Relaxed structures: Fd-3m Si(110) on Pm-3m LaAlO3(110)

1 cell of Si(110) on 1 of LaAlO3(110), with [1-10] along [001]; the film is strained by −1.7% and −1.7% in the plane and +1.1% along its normal. The learned potential PET-MAD placed the film on the substrate, for up to three pairs of terminations. DFT then relaxed up to 6 Å on each side of the interface, with the rest of the substrate held and the rest of the film rigid, and the same atoms of each slab alone.

The interface (Al7H2La7O21Si24), relaxed in r2SCAN+rVV10:
61
Lattice="3.7748 0 0 0 5.3384 0 0 0 56" pbc="T T F"
O 1.888 4.324 6.865
O 0.001 2.528 7.766
La 0.001 5.275 7.83
Al 1.889 2.824 7.939
O 1.889 1.278 9.074
O 1.887 3.895 9.391
O 0 0.019 10.549
Al 1.888 0.003 10.549
La 3.773 2.647 10.575
O 1.888 1.38 11.843
O 1.89 4.064 11.957
La 0 0 13.225
O 0 2.669 13.225
Al 1.887 2.669 13.225
O 1.887 1.335 14.56
O 1.887 4.004 14.56
O 0 0 15.894
Al 1.887 0 15.894
La 0 2.669 15.894
O 1.887 1.335 17.229
O 1.887 4.004 17.229
La 0 0 18.564
O 0 2.669 18.564
Al 1.887 2.669 18.564
O 1.887 4.053 19.848
O 1.887 1.387 19.972
O 0 0.024 21.222
La 0 2.662 21.21
Al 1.887 5.322 21.252
O 1.887 3.901 22.447
O 1.887 1.141 22.798
O 0 2.639 23.712
Al 1.887 2.685 23.785
La 0 5.217 23.984
O 1.888 3.951 25.135
Si 0.002 1.68 26.54
Si 1.889 3.085 26.661
Si 1.888 4.488 28.542
Si 0.001 0.508 28.559
Si 0.001 1.808 30.5
Si 1.888 3.166 30.488
Si 0.003 0.496 32.437
Si 1.888 4.479 32.437
Si 0.001 1.81 34.378
Si 1.89 3.166 34.378
Si 0.003 0.496 36.319
Si 1.888 4.479 36.319
Si 0.001 1.81 38.26
Si 1.89 3.166 38.261
Si 0.003 0.496 40.202
Si 1.888 4.479 40.202
Si 0.001 1.81 42.143
Si 1.89 3.166 42.143
Si 0.005 0.496 44.076
Si 1.892 4.484 44.075
Si 0.008 1.815 46.009
Si 1.895 3.174 46.013
Si 0.009 0.502 47.942
Si 1.895 4.494 47.944
H 0.009 1.403 49.134
H 1.899 3.59 49.135

The strained slab of Fd-3m Si(110) alone (H2Si24), relaxed in r2SCAN+rVV10:
26
Lattice="3.7748 0 0 0 5.3384 0 0 0 35.84" pbc="T T F"
Si 1.885 3.397 6.518
Si 3.772 2.25 7.252
Si 3.772 0.487 8.74
Si 1.885 4.46 8.661
Si 1.884 3.189 10.649
Si 3.772 1.821 10.692
Si 3.773 0.489 12.621
Si 1.884 4.471 12.62
Si 3.771 1.802 14.562
Si 1.886 3.158 14.562
Si 3.773 0.489 16.503
Si 1.884 4.471 16.503
Si 3.771 1.802 18.444
Si 1.886 3.158 18.444
Si 3.773 0.489 20.385
Si 1.884 4.471 20.385
Si 3.771 1.802 22.326
Si 1.886 3.158 22.327
Si 0.001 0.489 24.26
Si 1.888 4.476 24.259
Si 0.003 1.808 26.193
Si 1.891 3.167 26.197
Si 0.004 0.494 28.125
Si 1.891 4.486 28.127
H 0.004 1.395 29.318
H 1.895 3.583 29.318
